Relaxed structures from a DFT study of Mo at the coincidence interface of Ru(0001) with Ta-terminated WC-type TaN(0001)

They can include metastable forms and reference structures, such as a clean host or a free molecule. Learned potentials proposed many of the starting structures, and made any amorphous part.

A slab (MoN39Ru96Ta52), relaxed in r2SCAN with the first 42 atoms held:
188
Lattice="10.8172 0 0 -5.4086 9.368 0 0 0 34.49" pbc="T T F"
N 2.883 0.714 13.628
N 8.751 2.142 13.628
N 0.848 2.871 13.631
N 4.58 6.51 13.628
N -3.352 7.194 13.631
N 2.492 8.67 13.631
N 5.404 9.367 13.605
N 5.805 1.44 13.663
N 3.747 3.616 13.663
N 6.661 4.31 13.663
N -1.231 5.018 13.668
N 1.672 5.795 13.668
N -0.453 7.921 13.668
Ta 4.495 0.215 15.116
Ta 7.492 1 15.118
Ta -0.374 1.65 15.082
Ta 2.523 2.375 15.118
Ta 5.404 3.122 15.115
Ta 8.376 3.787 15.116
Ta 0.52 4.523 15.118
Ta 3.342 5.363 15.116
Ta 6.198 5.991 15.118
Ta -1.757 6.651 15.118
Ta 1.225 7.56 15.118
Ta 4.16 8.221 15.082
Ta -3.798 8.863 15.082
Ru 4.09 2.314 17.349
Ru 6.762 2.387 17.349
Ru 5.362 4.665 17.349
Ru 2.726 0.024 17.378
Ru 1.235 2.34 17.374
Ru 9.427 2.351 17.378
Ru 2.607 4.584 17.386
Ru -2.748 4.813 17.386
Ru 4.06 6.991 17.378
Ru -4.005 7.124 17.374
Ru 0.128 9.337 17.386
Ru 2.757 9.27 17.374
Ru 5.404 9.367 17.368
Ru -0.106 4.707 17.526
Ru 1.378 6.925 17.526
Ru -1.285 7.102 17.526
Mo -0.003 6.245 4.644
Ta 4.564 0.269 6.478
Ta 7.487 0.97 6.503
Ta -0.412 1.681 6.499
Ta 2.499 2.394 6.503
Ta 5.405 3.122 6.51
Ta 8.296 3.82 6.478
Ta 0.419 4.547 6.522
Ta 3.354 5.276 6.478
Ta 6.227 6.001 6.503
Ta -1.685 6.727 6.521
Ta 1.255 7.46 6.522
Ta 4.152 8.173 6.5
Ta -3.752 8.88 6.499
N 10.813 -0.001 7.963
N 2.913 0.723 7.962
N 5.817 1.443 7.966
N 8.728 2.164 7.962
N 0.842 2.835 7.989
N 3.744 3.604 7.966
N 6.652 4.319 7.966
N -1.249 5.045 7.957
N 1.658 5.766 7.957
N 4.573 6.479 7.962
N -3.38 7.217 7.989
N -0.421 7.923 7.957
N 2.526 8.682 7.989
Ta 4.573 0.236 9.359
Ta 7.484 0.965 9.365
Ta -0.418 1.68 9.358
Ta 2.497 2.4 9.365
Ta 5.405 3.122 9.37
Ta 8.32 3.845 9.359
Ta 0.415 4.558 9.37
Ta 3.321 5.286 9.359
Ta 6.233 6.001 9.365
Ta -1.674 6.725 9.37
Ta 1.247 7.451 9.37
Ta 4.156 8.169 9.358
Ta -3.75 8.886 9.358
N 10.813 -0.001 10.787
N 2.911 0.721 10.797
N 5.815 1.44 10.807
N 8.731 2.163 10.797
N 0.833 2.884 10.8
N 3.742 3.607 10.807
N 6.656 4.319 10.807
N -1.249 5.041 10.804
N 1.661 5.768 10.804
N 4.572 6.482 10.797
N -3.333 7.2 10.8
N -0.424 7.925 10.804
N 2.487 8.65 10.8
Ta 4.564 0.237 12.239
Ta 7.479 0.961 12.237
Ta -0.416 1.681 12.222
Ta 2.496 2.406 12.237
Ta 5.404 3.122 12.245
Ta 8.323 3.837 12.239
Ta 0.42 4.567 12.244
Ta 3.326 5.292 12.239
Ta 6.239 5.999 12.237
Ta -1.669 6.716 12.244
Ta 1.237 7.451 12.245
Ta 4.154 8.169 12.222
Ta -3.75 8.883 12.222
Ru 1.348 0.782 19.501
Ru 4.093 0.776 19.525
Ru 6.779 0.801 19.535
Ru 9.456 0.782 19.501
Ru -0.031 3.121 19.549
Ru 2.703 3.091 19.536
Ru 5.402 3.123 19.513
Ru 8.089 3.162 19.525
Ru 4.024 5.43 19.525
Ru 6.725 5.476 19.535
Ru -2.7 7.829 19.548
Ru 2.711 7.787 19.548
Ru 5.401 7.803 19.501
Ru 1.339 5.42 19.598
Ru -1.394 5.492 19.597
Ru 0.035 7.823 19.597
Ru 2.7 0.01 21.641
Ru 8.115 0.001 21.64
Ru 10.81 -0.001 21.621
Ru 1.341 2.333 21.64
Ru 4.054 2.337 21.641
Ru 6.754 2.348 21.641
Ru 9.446 2.339 21.641
Ru 5.395 4.681 21.641
Ru 4.057 7.017 21.64
Ru 6.748 7.034 21.64
Ru 5.414 0.015 21.653
Ru -0.02 4.677 21.678
Ru 2.705 4.664 21.653
Ru 8.085 4.687 21.653
Ru -1.359 7.04 21.678
Ru 1.357 7.018 21.677
Ru 1.341 0.779 23.798
Ru 4.049 0.781 23.805
Ru 6.756 0.783 23.807
Ru 9.459 0.782 23.799
Ru -0.011 3.118 23.802
Ru 2.694 3.119 23.807
Ru 5.399 3.124 23.796
Ru 8.103 3.126 23.805
Ru -1.367 5.465 23.806
Ru 1.345 5.462 23.807
Ru 4.045 5.465 23.805
Ru 6.747 5.468 23.806
Ru -2.718 7.811 23.802
Ru -0.007 7.812 23.807
Ru 2.7 7.809 23.802
Ru 5.398 7.81 23.798
Ru 2.693 0.002 25.942
Ru 5.398 0.002 25.942
Ru 8.104 0 25.941
Ru 10.807 0 25.942
Ru 1.34 2.341 25.941
Ru 4.047 2.344 25.942
Ru 6.748 2.343 25.942
Ru 9.453 2.341 25.942
Ru -0.011 4.683 25.945
Ru 2.695 4.684 25.942
Ru 5.399 4.683 25.941
Ru 8.1 4.683 25.942
Ru -1.364 7.028 25.945
Ru 1.343 7.026 25.945
Ru 4.048 7.027 25.942
Ru 6.75 7.029 25.941
Ru 1.343 0.783 27.987
Ru 4.049 0.785 27.988
Ru 6.749 0.781 27.989
Ru 9.454 0.781 27.987
Ru -0.012 3.124 27.986
Ru 2.694 3.125 27.989
Ru 5.398 3.124 27.99
Ru 8.099 3.123 27.988
Ru -1.364 5.466 27.986
Ru 1.342 5.463 27.986
Ru 4.048 5.463 27.988
Ru 6.752 5.465 27.989
Ru -2.714 7.809 27.986
Ru -0.008 7.809 27.986
Ru 2.695 7.806 27.986
Ru 5.399 7.806 27.987

A slab (MoN39Ru95Ta52), relaxed in r2SCAN with the first 42 atoms held:
187
Lattice="10.8172 0 0 -5.4086 9.368 0 0 0 34.49" pbc="T T F"
N 2.883 0.714 13.628
N 8.751 2.142 13.628
N 0.848 2.871 13.631
N 4.58 6.51 13.628
N -3.352 7.194 13.631
N 2.492 8.67 13.631
N 5.404 9.367 13.605
N 5.805 1.44 13.663
N 3.747 3.616 13.663
N 6.661 4.31 13.663
N -1.231 5.018 13.668
N 1.672 5.795 13.668
N -0.453 7.921 13.668
Ta 4.495 0.215 15.116
Ta 7.492 1 15.118
Ta -0.374 1.65 15.082
Ta 2.523 2.375 15.118
Ta 5.404 3.122 15.115
Ta 8.376 3.787 15.116
Ta 0.52 4.523 15.118
Ta 3.342 5.363 15.116
Ta 6.198 5.991 15.118
Ta -1.757 6.651 15.118
Ta 1.225 7.56 15.118
Ta 4.16 8.221 15.082
Ta -3.798 8.863 15.082
Ru 4.09 2.314 17.349
Ru 6.762 2.387 17.349
Ru 5.362 4.665 17.349
Ru 2.726 0.024 17.378
Ru 1.235 2.34 17.374
Ru 9.427 2.351 17.378
Ru 2.607 4.584 17.386
Ru -2.748 4.813 17.386
Ru 4.06 6.991 17.378
Ru -4.005 7.124 17.374
Ru 0.128 9.337 17.386
Ru 2.757 9.27 17.374
Ru 5.404 9.367 17.368
Ru -0.106 4.707 17.526
Ru 1.378 6.925 17.526
Ru -1.285 7.102 17.526
Ta 4.573 0.239 6.505
Ta 7.483 0.96 6.504
Ta -0.42 1.682 6.5
Ta 2.493 2.402 6.504
Ta 5.405 3.122 6.507
Ta 8.317 3.843 6.505
Ta 0.412 4.564 6.506
Ta 3.324 5.283 6.505
Ta 6.237 6.003 6.504
Ta -1.667 6.724 6.506
Ta 1.243 7.445 6.506
Ta 4.156 8.165 6.5
Ta -3.747 8.886 6.5
N 10.813 -0.001 7.963
N 2.909 0.721 7.968
N 5.819 1.441 7.972
N 8.732 2.162 7.968
N 0.829 2.884 7.968
N 3.741 3.603 7.972
N 6.653 4.322 7.972
N -1.252 5.043 7.972
N 1.66 5.765 7.972
N 4.573 6.484 7.968
N -3.332 7.204 7.968
N -0.421 7.926 7.972
N 2.49 8.647 7.968
Ta 4.571 0.239 9.365
Ta 7.483 0.96 9.362
Ta -0.419 1.681 9.356
Ta 2.493 2.403 9.362
Ta 5.404 3.122 9.367
Ta 8.318 3.841 9.365
Ta 0.413 4.564 9.366
Ta 3.325 5.285 9.365
Ta 6.238 6.003 9.362
Ta -1.668 6.723 9.366
Ta 1.242 7.446 9.366
Ta 4.155 8.167 9.356
Ta -3.748 8.886 9.356
N 10.813 -0.001 10.786
N 2.908 0.721 10.797
N 5.816 1.44 10.806
N 8.732 2.16 10.797
N 0.832 2.886 10.798
N 3.742 3.606 10.806
N 6.655 4.32 10.806
N -1.249 5.042 10.807
N 1.66 5.768 10.807
N 4.574 6.484 10.797
N -3.33 7.2 10.798
N -0.423 7.924 10.807
N 2.486 8.648 10.798
Ta 4.564 0.237 12.241
Ta 7.479 0.96 12.236
Ta -0.416 1.681 12.221
Ta 2.495 2.406 12.236
Ta 5.404 3.122 12.245
Ta 8.323 3.837 12.241
Ta 0.42 4.567 12.245
Ta 3.326 5.293 12.241
Ta 6.24 6 12.236
Ta -1.669 6.717 12.245
Ta 1.237 7.451 12.246
Ta 4.154 8.169 12.221
Ta -3.75 8.883 12.221
Ru 1.351 0.781 19.502
Ru 4.094 0.775 19.527
Ru 6.782 0.8 19.534
Ru 9.457 0.782 19.5
Ru -0.029 3.122 19.549
Ru 2.705 3.091 19.539
Ru 5.404 3.124 19.515
Ru 8.091 3.162 19.526
Ru 4.026 5.43 19.527
Ru 6.727 5.476 19.535
Ru -2.699 7.828 19.547
Ru 2.713 7.787 19.547
Ru 5.403 7.802 19.502
Ru 1.34 5.42 19.599
Ru -1.393 5.492 19.597
Ru 0.036 7.822 19.597
Ru 2.703 0.009 21.64
Ru 8.119 0 21.641
Ru 1.344 2.331 21.639
Ru 4.059 2.336 21.64
Ru 6.759 2.346 21.64
Ru 9.45 2.338 21.64
Ru 5.4 4.681 21.64
Ru 4.061 7.017 21.639
Ru 6.753 7.033 21.642
Ru 5.405 9.365 21.62
Ru 5.418 0.013 21.652
Ru -0.017 4.676 21.677
Ru 2.708 4.663 21.652
Ru 8.089 4.686 21.655
Ru -1.356 7.038 21.68
Ru 1.36 7.018 21.676
Ru 1.352 0.777 23.794
Ru 4.049 0.778 23.799
Ru 6.763 0.781 23.804
Ru 9.463 0.779 23.795
Ru -0.003 3.122 23.797
Ru 2.701 3.118 23.808
Ru 5.403 3.128 23.79
Ru 8.11 3.126 23.805
Ru -1.36 5.464 23.811
Ru 1.347 5.456 23.801
Ru 4.055 5.459 23.799
Ru 6.753 5.467 23.811
Ru -2.712 7.81 23.807
Ru -0.003 7.809 23.808
Ru 2.705 7.809 23.8
Ru 5.405 7.808 23.799
Ru 5.404 0.001 25.936
Ru 6.755 2.342 25.934
Ru 9.461 2.339 25.936
Ru 8.108 4.681 25.948
Ru 1.35 7.024 25.939
Ru 4.055 7.024 25.936
Ru 6.757 7.027 25.947
Ru 2.702 9.366 25.939
Ru 5.406 9.367 25.936
Ru 2.7 0.003 25.952
Ru 1.35 2.341 25.954
Ru 4.053 2.343 25.955
Ru -0.002 4.68 25.955
Ru 2.702 4.68 25.955
Ru 5.404 4.68 25.951
Ru -1.357 7.027 25.951
Ru 1.338 0.75 27.995
Ru 4.067 0.749 27.998
Ru 6.748 0.784 27.981
Ru 9.472 0.785 27.98
Ru -0.038 3.128 27.994
Mo 2.703 3.123 27.996
Ru 5.439 3.128 27.998
Ru 8.108 3.122 27.993
Ru -1.343 5.457 27.995
Ru 1.328 5.486 27.995
Ru 4.078 5.485 27.996
Ru 6.746 5.454 27.999
Ru -2.705 7.824 27.996
Ru 0 7.807 27.991
Ru 2.703 7.794 27.979
Ru 5.409 7.803 27.992

A slab (MoN39Ru96Ta52), relaxed in r2SCAN with the first 42 atoms held:
188
Lattice="10.8172 0 0 -5.4086 9.368 0 0 0 34.49" pbc="T T F"
N 2.883 0.714 13.628
N 8.751 2.142 13.628
N 0.848 2.871 13.631
N 4.58 6.51 13.628
N -3.352 7.194 13.631
N 2.492 8.67 13.631
N 5.404 9.367 13.605
N 5.805 1.44 13.663
N 3.747 3.616 13.663
N 6.661 4.31 13.663
N -1.231 5.018 13.668
N 1.672 5.795 13.668
N -0.453 7.921 13.668
Ta 4.495 0.215 15.116
Ta 7.492 1 15.118
Ta -0.374 1.65 15.082
Ta 2.523 2.375 15.118
Ta 5.404 3.122 15.115
Ta 8.376 3.787 15.116
Ta 0.52 4.523 15.118
Ta 3.342 5.363 15.116
Ta 6.198 5.991 15.118
Ta -1.757 6.651 15.118
Ta 1.225 7.56 15.118
Ta 4.16 8.221 15.082
Ta -3.798 8.863 15.082
Ru 4.09 2.314 17.349
Ru 6.762 2.387 17.349
Ru 5.362 4.665 17.349
Ru 2.726 0.024 17.378
Ru 1.235 2.34 17.374
Ru 9.427 2.351 17.378
Ru 2.607 4.584 17.386
Ru -2.748 4.813 17.386
Ru 4.06 6.991 17.378
Ru -4.005 7.124 17.374
Ru 0.128 9.337 17.386
Ru 2.757 9.27 17.374
Ru 5.404 9.367 17.368
Ru -0.106 4.707 17.526
Ru 1.378 6.925 17.526
Ru -1.285 7.102 17.526
Mo -0.423 7.925 4.605
Ta 4.576 0.227 6.509
Ta 7.46 0.936 6.492
Ta -0.42 1.681 6.498
Ta 2.467 2.422 6.495
Ta 5.415 3.142 6.501
Ta 8.312 3.811 6.497
Ta 0.403 4.596 6.494
Ta 3.336 5.265 6.5
Ta 6.215 6.003 6.498
Ta -1.659 6.732 6.509
Ta 1.232 7.449 6.508
Ta 4.185 8.177 6.491
Ta -3.714 8.878 6.488
N 5.401 9.367 7.95
N 2.874 0.719 7.974
N 5.851 1.452 7.981
N 8.733 2.165 7.955
N 0.831 2.88 7.955
N 3.74 3.609 7.968
N 6.648 4.317 7.968
N -1.233 5.014 7.979
N 1.653 5.732 7.981
N 4.579 6.482 7.964
N -3.357 7.226 7.977
N -0.421 7.926 7.985
N 2.506 8.678 7.975
Ta 4.57 0.243 9.37
Ta 7.487 0.963 9.362
Ta -0.419 1.681 9.352
Ta 2.494 2.4 9.359
Ta 5.405 3.12 9.367
Ta 8.32 3.843 9.362
Ta 0.414 4.559 9.365
Ta 3.323 5.286 9.365
Ta 6.239 6.004 9.362
Ta -1.67 6.721 9.371
Ta 1.245 7.445 9.371
Ta 4.153 8.168 9.353
Ta -3.753 8.888 9.355
N 10.813 -0.001 10.785
N 2.907 0.723 10.8
N 5.817 1.441 10.809
N 8.732 2.16 10.796
N 0.831 2.886 10.797
N 3.742 3.606 10.807
N 6.655 4.319 10.807
N -1.25 5.04 10.809
N 1.661 5.767 10.81
N 4.574 6.484 10.798
N -3.332 7.2 10.801
N -0.423 7.924 10.808
N 2.488 8.648 10.8
Ta 4.564 0.238 12.24
Ta 7.479 0.96 12.236
Ta -0.416 1.681 12.219
Ta 2.495 2.407 12.235
Ta 5.404 3.122 12.245
Ta 8.323 3.836 12.24
Ta 0.42 4.567 12.245
Ta 3.327 5.292 12.24
Ta 6.24 5.999 12.236
Ta -1.669 6.716 12.245
Ta 1.238 7.45 12.245
Ta 4.154 8.169 12.22
Ta -3.75 8.883 12.221
Ru 1.35 0.782 19.501
Ru 4.094 0.776 19.525
Ru 6.78 0.8 19.535
Ru 9.457 0.782 19.501
Ru -0.03 3.121 19.549
Ru 2.704 3.091 19.536
Ru 5.403 3.123 19.513
Ru 8.09 3.162 19.525
Ru 4.025 5.43 19.526
Ru 6.726 5.476 19.535
Ru -2.699 7.829 19.548
Ru 2.713 7.787 19.548
Ru 5.403 7.803 19.501
Ru 1.341 5.42 19.598
Ru -1.393 5.492 19.598
Ru 0.036 7.823 19.597
Ru 2.703 0.01 21.641
Ru 8.118 0 21.64
Ru 1.344 2.332 21.64
Ru 4.057 2.337 21.641
Ru 6.757 2.347 21.642
Ru 9.45 2.338 21.641
Ru 5.398 4.681 21.641
Ru 4.06 7.017 21.641
Ru 6.751 7.033 21.64
Ru 5.404 9.367 21.621
Ru 5.417 0.015 21.653
Ru -0.017 4.677 21.678
Ru 2.707 4.663 21.653
Ru 8.088 4.686 21.654
Ru -1.356 7.039 21.678
Ru 1.36 7.018 21.677
Ru 1.345 0.778 23.799
Ru 4.053 0.78 23.805
Ru 6.76 0.783 23.808
Ru 9.463 0.781 23.799
Ru -0.007 3.118 23.803
Ru 2.698 3.118 23.807
Ru 5.403 3.123 23.797
Ru 8.108 3.125 23.806
Ru -1.362 5.465 23.807
Ru 1.349 5.461 23.807
Ru 4.049 5.464 23.805
Ru 6.751 5.468 23.807
Ru -2.714 7.811 23.803
Ru -0.003 7.811 23.807
Ru 2.704 7.808 23.803
Ru 5.402 7.809 23.799
Ru 2.698 0.001 25.943
Ru 5.403 0.002 25.943
Ru 10.812 0 25.943
Ru 1.345 2.34 25.942
Ru 4.052 2.343 25.942
Ru 6.753 2.342 25.943
Ru 9.458 2.34 25.943
Ru -0.006 4.682 25.946
Ru 2.7 4.683 25.943
Ru 5.404 4.682 25.942
Ru 8.105 4.683 25.943
Ru -1.359 7.027 25.946
Ru 1.348 7.026 25.946
Ru 4.053 7.026 25.943
Ru 6.755 7.028 25.941
Ru 2.701 9.367 25.942
Ru 1.348 0.782 27.988
Ru 4.054 0.784 27.989
Ru 6.755 0.78 27.99
Ru 9.46 0.781 27.988
Ru -0.007 3.123 27.987
Ru 2.699 3.124 27.99
Ru 5.404 3.123 27.991
Ru 8.105 3.122 27.989
Ru -1.359 5.466 27.987
Ru 1.348 5.462 27.987
Ru 4.054 5.462 27.989
Ru 6.758 5.464 27.99
Ru -2.708 7.808 27.987
Ru -0.002 7.808 27.986
Ru 2.7 7.805 27.987
Ru 5.405 7.805 27.988
